Relaxed structures from a DFT study of Mo on Cu's site at the 1/2⟨110⟩ edge dislocation in Cu (Fm-3m)

They can include metastable forms and reference structures, such as a clean host or a free molecule. Learned potentials proposed many of the starting structures, and made any amorphous part.

The defect in the dipole's cell (Cu743Mo), relaxed in PBEsol with the first 502 atoms held:
744
Lattice="39.2928 0 0 0.0652 24.6673 2.1821 0 0 8.7284" pbc="T T T"
Cu 5.089 1.185 0.643
Cu 7.713 1.241 0.63
Cu 12.999 1.242 0.629
Cu 15.63 1.194 0.639
Cu 10.354 1.254 0.627
Cu 18.799 7.198 0.646
Cu 33.928 0.782 0.716
Cu 36.534 0.855 0.705
Cu 39.145 0.963 0.687
Cu 2.47 1.083 0.664
Cu 4.413 7.314 0.707
Cu 16.393 7.328 0.745
Cu 6.801 7.376 0.841
Cu 14.007 7.36 0.882
Cu 9.194 7.347 0.952
Cu 11.606 7.337 0.968
Cu 11.69 3.262 1.247
Cu 1.09 3.043 1.344
Cu 3.714 3.163 1.313
Cu 6.355 3.248 1.277
Cu 14.358 3.248 1.267
Cu 17.007 3.177 1.303
Cu 9.016 3.266 1.251
Cu 25.071 9.005 1.345
Cu 27.552 8.967 1.328
Cu 30.038 8.955 1.322
Cu 32.524 8.962 1.328
Cu 35.009 8.998 1.342
Cu 32.599 2.797 1.386
Cu 35.184 2.846 1.381
Cu 37.776 2.931 1.367
Cu 22.6 9.085 1.366
Cu 37.483 9.075 1.36
Cu 0.648 9.191 1.385
Cu 20.147 9.207 1.397
Cu 3.089 9.328 1.43
Cu 17.708 9.346 1.448
Cu 34.923 15.206 1.37
Cu 37.361 15.303 1.44
Cu 5.526 9.432 1.498
Cu 15.269 9.433 1.52
Cu 0.508 15.44 1.487
Cu 2.964 15.559 1.514
Cu 5.437 15.64 1.531
Cu 7.921 15.679 1.546
Cu 12.893 15.679 1.548
Cu 10.399 9.442 1.607
Cu 12.832 9.444 1.587
Cu 7.966 9.455 1.571
Cu 10.407 15.689 1.554
Cu 10.356 5.27 1.825
Cu 13.034 5.269 1.841
Cu 4.961 5.233 1.935
Cu 15.742 5.24 1.909
Cu 7.671 5.276 1.856
Cu 21.044 5.02 2.031
Cu 38.989 5.01 2.039
Cu 2.3 5.124 2.001
Cu 18.425 5.138 1.986
Cu 28.745 4.833 2.072
Cu 31.298 4.831 2.073
Cu 23.625 4.925 2.056
Cu 26.189 4.862 2.068
Cu 33.853 4.858 2.071
Cu 36.414 4.918 2.061
Cu 31.277 11.031 2.054
Cu 33.744 11.046 2.075
Cu 36.209 11.102 2.103
Cu 38.665 11.208 2.132
Cu 1.818 11.341 2.164
Cu 4.266 11.46 2.203
Cu 6.72 11.522 2.248
Cu 16.533 11.468 2.212
Cu 36.041 17.319 2.158
Cu 38.456 17.451 2.243
Cu 35.344 23.451 2.234
Cu 37.963 23.549 2.213
Cu 1.288 23.669 2.191
Cu 3.9 23.779 2.171
Cu 6.506 23.856 2.16
Cu 9.114 23.892 2.158
Cu 11.727 23.894 2.159
Cu 14.338 23.862 2.16
Cu 9.175 11.532 2.286
Cu 11.625 11.528 2.291
Cu 14.078 11.518 2.26
Cu 1.626 17.575 2.27
Cu 4.123 17.67 2.273
Cu 6.636 17.729 2.274
Cu 14.188 17.732 2.275
Cu 9.154 17.755 2.276
Cu 11.671 17.755 2.277
Cu 3.779 1.138 2.835
Cu 6.399 1.22 2.817
Cu 14.316 1.224 2.814
Cu 9.031 1.251 2.81
Cu 11.678 1.251 2.809
Cu 24.998 6.94 2.784
Cu 27.512 6.899 2.781
Cu 30.03 6.886 2.78
Cu 32.547 6.896 2.782
Cu 35.064 6.934 2.784
Cu 22.495 7.017 2.787
Cu 37.572 7.008 2.784
Cu 0.765 7.115 2.794
Cu 20.02 7.13 2.805
Cu 3.209 7.248 2.841
Cu 34.956 13.138 2.828
Cu 35.231 0.814 2.894
Cu 37.838 0.906 2.879
Cu 1.16 1.023 2.858
Cu 17.591 7.269 2.869
Cu 37.408 13.226 2.871
Cu 0.561 13.357 2.907
Cu 3.01 13.484 2.937
Cu 5.608 7.36 2.953
Cu 15.2 7.36 2.996
Cu 5.47 13.57 2.965
Cu 7.936 13.607 2.993
Cu 10.403 13.612 3.007
Cu 12.869 13.604 2.997
Cu 15.334 13.572 2.97
Cu 0.148 19.567 3.039
Cu 2.738 19.674 3.008
Cu 5.306 19.753 2.991
Cu 7.864 19.8 2.985
Cu 10.417 19.815 2.985
Cu 12.971 19.803 2.987
Cu 12.81 7.347 3.118
Cu 7.995 7.365 3.088
Cu 36.807 19.45 3.092
Cu 10.399 7.336 3.155
Cu 7.683 3.263 3.444
Cu 10.353 3.264 3.428
Cu 13.026 3.259 3.437
Cu 39.077 2.984 3.539
Cu 2.4 3.104 3.512
Cu 18.324 3.12 3.504
Cu 5.032 3.214 3.477
Cu 15.685 3.222 3.467
Cu 23.833 9.04 3.537
Cu 26.311 8.982 3.518
Cu 28.795 8.958 3.506
Cu 31.281 8.956 3.506
Cu 33.767 8.975 3.517
Cu 36.248 9.031 3.533
Cu 31.308 2.786 3.568
Cu 33.891 2.817 3.567
Cu 36.479 2.884 3.558
Cu 21.371 9.142 3.562
Cu 38.715 9.129 3.553
Cu 1.87 9.259 3.587
Cu 18.926 9.278 3.602
Cu 4.307 9.389 3.643
Cu 36.143 15.245 3.589
Cu 38.58 15.371 3.648
Cu 14.05 9.445 3.74
Cu 16.489 9.4 3.664
Cu 6.747 9.452 3.719
Cu 1.733 15.503 3.684
Cu 4.199 15.605 3.705
Cu 6.678 15.664 3.721
Cu 9.164 15.687 3.733
Cu 11.65 15.686 3.735
Cu 14.135 15.665 3.723
Cu 38.032 21.527 3.731
Cu 1.356 21.648 3.703
Cu 3.956 21.751 3.683
Cu 6.545 21.821 3.673
Cu 14.296 21.827 3.674
Cu 9.128 21.856 3.671
Cu 11.711 21.858 3.672
Cu 9.183 9.448 3.778
Cu 11.615 9.441 3.786
Cu 35.399 21.422 3.766
Cu 9.018 5.274 4.016
Cu 11.693 5.269 4.009
Cu 17.093 5.196 4.133
Cu 6.315 5.265 4.074
Cu 14.385 5.262 4.051
Cu 24.909 4.889 4.246
Cu 35.132 4.884 4.25
Cu 22.338 4.968 4.228
Cu 37.699 4.961 4.234
Cu 0.993 5.065 4.204
Cu 19.741 5.077 4.194
Cu 3.622 5.183 4.154
Cu 32.511 11.035 4.245
Cu 27.468 4.844 4.253
Cu 30.021 4.828 4.255
Cu 32.575 4.841 4.255
Cu 34.978 11.068 4.271
Cu 37.438 11.149 4.3
Cu 0.595 11.273 4.329
Cu 34.846 17.277 4.274
Cu 5.203 23.822 4.347
Cu 15.642 23.831 4.346
Cu 7.809 23.879 4.34
Cu 10.42 23.897 4.341
Cu 13.033 23.882 4.341
Cu 3.041 11.406 4.365
Cu 17.758 11.419 4.373
Cu 5.492 11.499 4.407
Cu 15.305 11.501 4.418
Cu 37.243 17.382 4.391
Cu 0.389 17.517 4.444
Cu 34.033 23.419 4.424
Cu 36.653 23.495 4.406
Cu 39.272 23.609 4.384
Cu 2.595 23.727 4.363
Cu 7.948 11.531 4.452
Cu 10.4 11.53 4.475
Cu 12.851 11.526 4.461
Cu 2.872 17.626 4.455
Cu 5.379 17.704 4.455
Cu 7.895 17.745 4.457
Cu 12.93 17.747 4.459
Cu 10.413 17.758 4.459
Cu 2.47 1.083 5.029
Cu 5.089 1.185 5.007
Cu 7.713 1.241 4.994
Cu 12.999 1.242 4.993
Cu 15.63 1.194 5.003
Cu 10.354 1.254 4.991
Cu 26.254 6.915 4.964
Cu 28.771 6.889 4.962
Cu 31.288 6.888 4.963
Cu 33.806 6.911 4.966
Cu 23.744 6.974 4.967
Cu 36.32 6.966 4.966
Cu 21.253 7.069 4.975
Cu 38.819 7.058 4.969
Cu 1.993 7.179 4.992
Cu 18.799 7.198 5.011
Cu 33.728 13.119 4.987
Cu 36.183 13.174 5.033
Cu 33.928 0.782 5.08
Cu 36.534 0.855 5.07
Cu 39.145 0.963 5.051
Cu 4.413 7.314 5.071
Cu 16.393 7.328 5.109
Cu 38.631 13.289 5.072
Cu 1.784 13.423 5.105
Cu 4.239 13.533 5.133
Cu 6.801 7.376 5.206
Cu 14.007 7.36 5.246
Cu 6.703 13.594 5.162
Cu 9.17 13.612 5.185
Cu 11.636 13.61 5.187
Cu 14.101 13.593 5.167
Cu 38.132 19.508 5.243
Cu 1.447 19.623 5.204
Cu 4.023 19.717 5.18
Cu 6.586 19.781 5.169
Cu 9.141 19.811 5.166
Cu 11.694 19.812 5.167
Cu 14.249 19.785 5.171
Cu 9.194 7.347 5.316
Cu 11.606 7.337 5.332
Cu 35.464 19.403 5.313
Cu 6.355 3.248 5.641
Cu 14.358 3.248 5.632
Cu 9.016 3.266 5.615
Cu 11.69 3.262 5.612
Cu 35.184 2.846 5.746
Cu 37.776 2.931 5.731
Cu 1.09 3.043 5.708
Cu 3.714 3.163 5.677
Cu 17.007 3.177 5.668
Cu 25.071 9.005 5.709
Cu 27.552 8.967 5.693
Cu 30.038 8.955 5.686
Cu 32.524 8.962 5.692
Cu 35.009 8.998 5.707
Cu 22.6 9.085 5.73
Cu 37.483 9.075 5.724
Cu 34.923 15.206 5.734
Cu 32.599 2.797 5.75
Cu 0.648 9.191 5.75
Cu 20.147 9.207 5.761
Cu 3.089 9.328 5.794
Cu 17.708 9.346 5.812
Cu 37.361 15.303 5.804
Cu 5.526 9.432 5.862
Cu 15.269 9.433 5.884
Cu 7.966 9.455 5.936
Cu 0.508 15.44 5.851
Cu 2.964 15.559 5.878
Cu 5.437 15.64 5.896
Cu 7.921 15.679 5.91
Cu 10.407 15.689 5.918
Cu 12.893 15.679 5.912
Cu 36.717 21.469 5.93
Cu 39.343 21.589 5.898
Cu 2.658 21.703 5.874
Cu 5.251 21.791 5.859
Cu 7.837 21.843 5.854
Cu 13.003 21.847 5.855
Cu 10.42 21.861 5.854
Cu 10.399 9.442 5.971
Cu 12.832 9.444 5.951
Cu 7.671 5.276 6.22
Cu 10.356 5.27 6.189
Cu 13.034 5.268 6.205
Cu 18.425 5.138 6.35
Cu 4.961 5.233 6.299
Cu 15.742 5.24 6.273
Cu 28.745 4.833 6.436
Cu 31.298 4.831 6.437
Cu 23.625 4.925 6.421
Cu 26.189 4.862 6.432
Cu 33.853 4.858 6.435
Cu 36.414 4.918 6.425
Cu 21.044 5.02 6.395
Cu 38.989 5.01 6.403
Cu 2.3 5.124 6.365
Cu 31.277 11.031 6.418
Cu 33.744 11.046 6.439
Cu 36.209 11.102 6.468
Cu 38.665 11.208 6.496
Cu 1.818 11.341 6.528
Cu 36.041 17.319 6.522
Cu 3.9 23.779 6.536
Cu 6.506 23.856 6.524
Cu 9.114 23.892 6.523
Cu 11.727 23.894 6.523
Cu 14.338 23.862 6.525
Cu 4.266 11.46 6.567
Cu 6.72 11.522 6.612
Cu 9.175 11.532 6.65
Cu 14.078 11.518 6.624
Cu 16.533 11.468 6.577
Cu 38.456 17.451 6.607
Cu 1.626 17.575 6.634
Cu 4.123 17.67 6.637
Cu 6.636 17.729 6.638
Cu 14.188 17.732 6.639
Cu 9.154 17.755 6.641
Cu 11.671 17.755 6.642
Cu 35.344 23.451 6.598
Cu 37.963 23.549 6.577
Cu 1.288 23.669 6.555
Cu 11.625 11.528 6.655
Cu 24.998 6.94 7.148
Cu 27.512 6.899 7.145
Cu 30.03 6.886 7.144
Cu 32.547 6.896 7.146
Cu 35.064 6.934 7.148
Cu 37.572 7.008 7.148
Cu 37.838 0.906 7.243
Cu 1.16 1.023 7.222
Cu 3.779 1.138 7.199
Cu 6.399 1.22 7.181
Cu 14.316 1.224 7.178
Cu 9.031 1.251 7.173
Cu 11.678 1.251 7.173
Cu 22.495 7.017 7.151
Cu 0.765 7.115 7.157
Cu 20.02 7.13 7.168
Cu 3.209 7.248 7.204
Cu 17.591 7.269 7.233
Cu 34.956 13.138 7.192
Cu 37.408 13.226 7.235
Cu 35.231 0.814 7.258
Cu 5.608 7.36 7.316
Cu 0.561 13.357 7.271
Cu 3.01 13.484 7.302
Cu 5.47 13.57 7.33
Cu 15.334 13.572 7.334
Cu 7.864 19.8 7.349
Cu 10.417 19.815 7.349
Cu 15.2 7.36 7.36
Cu 7.936 13.607 7.357
Cu 10.403 13.612 7.371
Cu 12.869 13.604 7.362
Cu 0.148 19.567 7.403
Cu 2.738 19.674 7.372
Cu 5.306 19.753 7.355
Cu 12.971 19.803 7.351
Cu 10.399 7.336 7.519
Cu 12.809 7.347 7.482
Cu 7.995 7.365 7.452
Cu 36.807 19.45 7.456
Cu 5.032 3.214 7.841
Cu 15.685 3.222 7.83
Cu 7.683 3.263 7.808
Cu 10.353 3.264 7.792
Cu 13.026 3.259 7.801
Cu 31.308 2.786 7.932
Cu 33.891 2.817 7.931
Cu 36.479 2.884 7.921
Cu 39.077 2.984 7.902
Cu 2.4 3.104 7.875
Cu 18.324 3.12 7.868
Cu 23.833 9.04 7.901
Cu 26.311 8.982 7.882
Cu 28.795 8.958 7.869
Cu 31.281 8.956 7.869
Cu 33.767 8.975 7.881
Cu 36.248 9.031 7.896
Cu 21.371 9.142 7.926
Cu 38.715 9.129 7.917
Cu 1.87 9.259 7.951
Cu 18.926 9.278 7.965
Cu 4.307 9.389 8.007
Cu 16.489 9.4 8.028
Cu 36.143 15.245 7.954
Cu 38.58 15.371 8.013
Cu 1.733 15.503 8.049
Cu 3.956 21.751 8.048
Cu 6.545 21.821 8.037
Cu 14.296 21.827 8.038
Cu 9.128 21.856 8.036
Cu 11.711 21.858 8.036
Cu 9.183 9.448 8.142
Cu 14.05 9.445 8.104
Cu 6.747 9.452 8.083
Cu 4.199 15.605 8.07
Cu 6.678 15.664 8.086
Cu 9.164 15.687 8.098
Cu 11.65 15.686 8.099
Cu 14.135 15.665 8.088
Cu 35.399 21.422 8.13
Cu 38.032 21.527 8.095
Cu 1.356 21.648 8.067
Cu 11.615 9.441 8.15
Cu 6.315 5.265 8.438
Cu 9.018 5.274 8.38
Cu 11.693 5.269 8.373
Cu 14.385 5.262 8.414
Cu 3.622 5.183 8.518
Cu 17.093 5.196 8.497
Cu 27.468 4.844 8.616
Cu 30.021 4.828 8.618
Cu 32.575 4.841 8.619
Cu 24.909 4.889 8.609
Cu 35.132 4.884 8.613
Cu 22.338 4.968 8.592
Cu 37.699 4.961 8.597
Cu 0.993 5.065 8.568
Cu 19.741 5.077 8.558
Cu 32.511 11.035 8.608
Cu 34.978 11.068 8.635
Cu 34.846 17.277 8.638
Cu 37.438 11.149 8.663
Cu 0.595 11.273 8.693
Cu 3.041 11.406 8.729
Cu 17.758 11.419 8.737
Cu 39.272 23.609 8.749
Cu 2.595 23.727 8.727
Cu 5.203 23.822 8.711
Cu 15.642 23.831 8.711
Cu 7.809 23.879 8.705
Cu 10.42 23.897 8.706
Cu 13.033 23.882 8.706
Cu 5.492 11.499 8.771
Cu 7.948 11.531 8.816
Cu 10.4 11.53 8.839
Cu 12.851 11.526 8.825
Cu 15.305 11.501 8.782
Cu 37.243 17.382 8.756
Cu 0.389 17.517 8.809
Cu 2.872 17.626 8.82
Cu 5.379 17.704 8.82
Cu 7.895 17.745 8.822
Cu 12.93 17.747 8.823
Cu 10.413 17.758 8.824
Cu 34.033 23.419 8.789
Cu 36.653 23.495 8.771
Cu 26.254 6.915 9.328
Cu 28.771 6.889 9.326
Cu 31.288 6.888 9.327
Cu 33.806 6.911 9.329
Cu 23.744 6.974 9.331
Cu 36.32 6.966 9.33
Cu 21.253 7.069 9.338
Cu 38.819 7.058 9.332
Cu 1.993 7.179 9.356
Cu 33.728 13.119 9.352
Cu 36.183 13.174 9.398
Cu 38.631 13.289 9.437
Cu 1.784 13.423 9.47
Cu 4.239 13.533 9.498
Cu 6.703 13.594 9.527
Cu 9.17 13.612 9.549
Cu 14.101 13.593 9.532
Cu 4.023 19.717 9.545
Cu 6.586 19.781 9.534
Cu 9.141 19.811 9.531
Cu 11.694 19.812 9.532
Cu 14.249 19.785 9.536
Cu 11.636 13.61 9.552
Cu 38.132 19.508 9.608
Cu 1.447 19.623 9.568
Cu 35.464 19.403 9.677
Cu 2.658 21.703 10.239
Cu 5.251 21.791 10.224
Cu 7.837 21.843 10.218
Cu 13.003 21.847 10.22
Cu 10.42 21.861 10.219
Cu 36.717 21.469 10.295
Cu 39.343 21.589 10.263
Cu 26.097 0.789 0.711
Cu 28.717 0.765 0.718
Cu 31.322 0.752 0.717
Cu 23.488 0.865 0.7
Cu 20.864 0.987 0.685
Cu 18.25 1.098 0.66
Cu 19.634 3.062 1.34
Cu 27.431 2.801 1.383
Cu 30.02 2.788 1.387
Cu 22.252 2.941 1.361
Cu 24.846 2.856 1.375
Cu 25.18 15.195 1.367
Cu 22.736 15.293 1.436
Cu 20.302 15.452 1.482
Cu 15.375 15.643 1.532
Cu 17.846 15.568 1.512
Cu 28.841 17.307 1.911
Cu 31.259 17.297 1.919
Cu 26.431 17.298 1.996
Cu 33.653 17.268 2.022
Cu 28.812 11.035 2.052
Cu 23.882 11.106 2.108
Cu 26.346 11.052 2.077
Cu 21.427 11.218 2.136
Cu 18.981 11.356 2.171
Cu 24.045 17.26 2.184
Cu 21.647 17.461 2.243
Cu 27.454 23.427 2.25
Cu 30.084 23.397 2.248
Cu 32.72 23.401 2.246
Cu 24.805 23.468 2.227
Cu 22.164 23.581 2.216
Cu 19.554 23.687 2.189
Cu 16.945 23.791 2.17
Cu 19.192 17.587 2.265
Cu 16.699 17.677 2.272
Cu 16.939 1.152 2.831
Cu 25.143 13.14 2.829
Cu 27.597 13.119 2.78
Cu 30.048 13.115 2.763
Cu 32.501 13.11 2.784
Cu 30.016 0.749 2.9
Cu 24.792 0.825 2.883
Cu 27.4 0.765 2.895
Cu 32.627 0.763 2.9
Cu 22.181 0.917 2.873
Cu 19.561 1.037 2.855
Cu 22.688 13.225 2.872
Cu 20.243 13.369 2.906
Cu 17.794 13.494 2.939
Cu 20.667 19.582 3.036
Cu 18.089 19.685 3.012
Cu 15.527 19.76 2.993
Cu 23.293 19.446 3.123
Cu 26.082 19.394 3.218
Cu 28.763 19.377 3.223
Cu 31.42 19.37 3.225
Cu 34.115 19.375 3.17
Cu 20.946 2.998 3.533
Cu 26.399 15.2 3.505
Cu 28.833 15.206 3.45
Cu 31.267 15.195 3.455
Cu 33.703 15.189 3.513
Cu 26.139 2.822 3.563
Cu 28.724 2.789 3.566
Cu 23.55 2.892 3.553
Cu 23.955 15.221 3.603
Cu 21.523 15.379 3.644
Cu 19.078 15.515 3.681
Cu 16.613 15.611 3.705
Cu 24.741 21.418 3.746
Cu 22.09 21.541 3.733
Cu 19.477 21.664 3.707
Cu 16.881 21.762 3.684
Cu 27.429 21.398 3.805
Cu 30.087 21.385 3.813
Cu 32.75 21.38 3.797
Cu 27.645 17.296 4.122
Cu 30.055 17.306 4.082
Cu 32.46 17.279 4.143
Cu 27.578 11.041 4.244
Cu 30.044 11.032 4.232
Cu 25.113 11.073 4.274
Cu 22.653 11.156 4.304
Cu 20.204 11.288 4.336
Cu 25.254 17.284 4.261
Cu 22.856 17.38 4.4
Cu 20.424 17.528 4.441
Cu 26.115 23.421 4.414
Cu 28.763 23.402 4.431
Cu 31.405 23.395 4.433
Cu 23.492 23.501 4.396
Cu 20.865 23.624 4.382
Cu 18.248 23.743 4.363
Cu 17.946 17.636 4.454
Cu 15.443 17.708 4.456
Cu 28.825 13.117 4.947
Cu 20.872 0.976 5.046
Cu 18.251 1.097 5.024
Cu 26.37 13.124 4.986
Cu 31.275 13.111 4.95
Cu 23.914 13.169 5.041
Cu 26.095 0.787 5.073
Cu 28.706 0.751 5.077
Cu 31.32 0.75 5.081
Cu 23.488 0.864 5.062
Cu 21.467 13.3 5.072
Cu 19.02 13.437 5.105
Cu 16.564 13.539 5.136
Cu 21.968 19.517 5.249
Cu 19.381 19.637 5.206
Cu 16.807 19.727 5.183
Cu 24.67 19.409 5.312
Cu 27.433 19.374 5.397
Cu 30.085 19.374 5.414
Cu 32.762 19.367 5.385
Cu 30.054 15.201 5.628
Cu 27.432 2.799 5.747
Cu 30.016 2.783 5.748
Cu 22.251 2.94 5.725
Cu 24.846 2.854 5.74
Cu 19.637 3.058 5.702
Cu 25.18 15.211 5.73
Cu 27.623 15.195 5.651
Cu 32.485 15.189 5.662
Cu 22.74 15.307 5.806
Cu 20.302 15.451 5.848
Cu 15.375 15.643 5.897
Cu 17.848 15.568 5.875
Cu 26.072 21.392 5.948
Cu 23.42 21.478 5.915
Cu 20.79 21.601 5.902
Cu 18.178 21.717 5.876
Cu 15.587 21.8 5.861
Cu 28.748 21.385 5.993
Cu 31.42 21.38 5.99
Cu 34.077 21.393 5.966
Cu 28.853 17.304 6.273
Cu 31.261 17.297 6.283
Cu 26.345 11.049 6.44
Cu 28.814 11.03 6.415
Cu 26.458 17.268 6.354
Cu 33.655 17.268 6.386
Cu 23.881 11.103 6.474
Cu 21.427 11.219 6.501
Cu 18.981 11.357 6.535
Cu 24.066 17.319 6.512
Cu 16.944 23.792 6.535
Cu 21.652 17.459 6.608
Cu 19.192 17.586 6.632
Cu 16.697 17.676 6.637
Cu 27.429 23.401 6.604
Cu 30.08 23.392 6.614
Cu 32.721 23.402 6.611
Cu 24.805 23.464 6.58
Cu 22.183 23.561 6.572
Cu 19.559 23.683 6.554
Cu 27.605 13.104 7.141
Cu 30.051 13.115 7.127
Cu 32.501 13.111 7.149
Cu 22.181 0.919 7.238
Cu 19.562 1.037 7.217
Cu 16.94 1.151 7.195
Cu 25.142 13.136 7.19
Cu 22.687 13.229 7.236
Cu 30.013 0.747 7.26
Cu 24.793 0.827 7.252
Cu 27.402 0.767 7.26
Cu 32.626 0.762 7.264
Cu 20.241 13.368 7.271
Cu 17.793 13.495 7.303
Cu 23.312 19.464 7.43
Cu 20.675 19.578 7.413
Cu 18.093 19.685 7.372
Cu 15.528 19.76 7.358
Cu 26.046 19.368 7.505
Cu 34.113 19.375 7.535
Cu 28.754 19.375 7.598
Cu 31.42 19.37 7.586
Cu 28.838 15.204 7.816
Cu 31.269 15.196 7.822
Cu 26.141 2.823 7.928
Cu 28.725 2.789 7.929
Cu 23.55 2.893 7.917
Cu 20.946 2.997 7.896
Cu 23.957 15.229 7.948
Cu 26.414 15.163 7.859
Cu 33.704 15.189 7.877
Cu 21.524 15.382 8.011
Cu 19.077 15.514 8.046
Cu 16.885 21.761 8.05
Cu 16.614 15.612 8.069
Cu 24.749 21.446 8.114
Cu 22.105 21.542 8.092
Cu 19.485 21.66 8.068
Cu 27.402 21.38 8.155
Cu 30.08 21.381 8.175
Cu 32.748 21.38 8.163
Cu 27.649 17.298 8.486
Cu 30.054 17.307 8.451
Cu 32.46 17.28 8.506
Cu 27.579 11.039 8.609
Cu 30.045 11.03 8.596
Cu 25.114 11.072 8.638
Cu 25.279 17.211 8.593
Cu 22.653 11.157 8.668
Cu 20.203 11.287 8.7
Cu 20.87 23.623 8.745
Cu 18.25 23.741 8.724
Cu 22.883 17.401 8.758
Cu 20.433 17.528 8.806
Cu 17.949 17.636 8.817
Cu 15.444 17.708 8.82
Cu 26.12 23.432 8.781
Cu 28.752 23.393 8.79
Cu 31.402 23.393 8.793
Cu 23.492 23.511 8.764
Cu 26.372 13.121 9.349
Cu 28.825 13.115 9.312
Cu 31.274 13.112 9.316
Cu 23.915 13.171 9.399
Cu 21.464 13.296 9.434
Cu 19.02 13.437 9.47
Cu 16.564 13.539 9.501
Cu 16.806 19.727 9.545
Cu 21.985 19.53 9.612
Cu 19.373 19.636 9.57
Mo 24.68 19.384 9.69
Cu 32.76 19.367 9.75
Cu 27.408 19.385 9.76
Cu 30.088 19.374 9.776
Cu 27.617 15.202 10.018
Cu 30.049 15.203 9.994
Cu 32.484 15.189 10.026
Cu 18.179 21.716 10.24
Cu 15.587 21.799 10.224
Cu 26.105 21.432 10.343
Cu 34.079 21.392 10.329
Cu 23.396 21.512 10.305
Cu 20.78 21.609 10.264
Cu 28.756 21.392 10.354
Cu 31.419 21.38 10.353
